Monoclinic FeAuBi4 from first principles

This crystal was derived from FeAuSb4 (P2/m; itself a constructed crystal) by replacing Sb by Bi.

How was it computed?
The geometry is from PBEsol (VASP, 450 eV cutoff) under symmetry constraints. Single-point runs followed with r2SCAN (GPAW). Values from the machine-learned potential SevenNet-l3i5 follow a separate relaxation.

Computing times, on virtual CPUs of a shared Intel Xeon server
Method | k-points | One run
PBEsol (VASP) | 7×9×6 | not given
r2SCAN (GPAW) | 7×9×6 | 8.7 min on 8 CPUs
SevenNet-l3i5 | n/a | under 1 s on 1 CPU
PBEsol+DMFT (w2dynamics) | 10×6×6 | not given
One run is the wall time to compute the 6-atom cell from scratch, at fixed geometry with those k-points, plus any analysis of its bands, orbitals and charges, which differs between methods. DMFT's k-points and times are for primitive cells, which can have fewer atoms, and one run covers its bands and all the iterations of its loop.

The density of states is a broadened average over interpolated bands, and can be 20% or more from the value at the Fermi level itself. Bulk FeAuBi4 was computed with parallel spins. At its relaxed geometry under PBEsol, one antiparallel start ends about 60 meV per magnetic atom higher, and no other order was tried.

What does the calculation predict?
Property | PBEsol | SevenNet-l3i5 | r2SCAN
Formation energy (eV/atom) | 0.112 | 0.112 | n/a
Spin moment per atom (μB) | 0.24 | n/a | 0.31
Volume per atom (Å³) | 25.35 | 25.93 | n/a
Bulk modulus (GPa) | n/a | 64 | n/a
Density of states at E_F (states/eV per atom) | 0.57 | n/a | 0.50

It has no band gap in PBEsol, and the states at the Fermi level are mainly Fe d and Bi p. BEEF-vdW in the program VASP disagrees on the volume per atom, giving 27.93 Å³. The hybrid HSE06 in the program VASP has no result, as it failed a test of convergence. Dynamical mean-field theory (PBEsol+DMFT in w2dynamics; U = 6.6 eV and J = 0.82 eV on Fe d) describes the paramagnet at 600 K. Such results depend on U and J. The paramagnet is a metal whose quasiparticles are damped, so its mass enhancement is rough. It has a mass enhancement of 2.2 and unscreened d moments of up to 1.1 μB.

What is known of its stability?
At 0 K, SevenNet-l3i5 finds it unstable, with imaginary vibration in a supercell of 48 atoms (down to 57i cm⁻¹). In PBEsol it is unstable against its elements.

Where are the atoms?
data_FeAuBi4
_symmetry_space_group_name_H-M 'P2/m'
_symmetry_Int_Tables_number 10
_cell_length_a 6.051
_cell_length_b 3.622
_cell_length_c 6.939
_cell_angle_alpha 90
_cell_angle_beta 90.32
_cell_angle_gamma 90
loop_
_atom_site_label
_atom_site_fract_x
_atom_site_fract_y
_atom_site_fract_z
Fe1 0 0 0
Bi1 0.1805 0 0.6586
Bi2 0.288 0.5 0.1277
Au1 0.5 0.5 0.5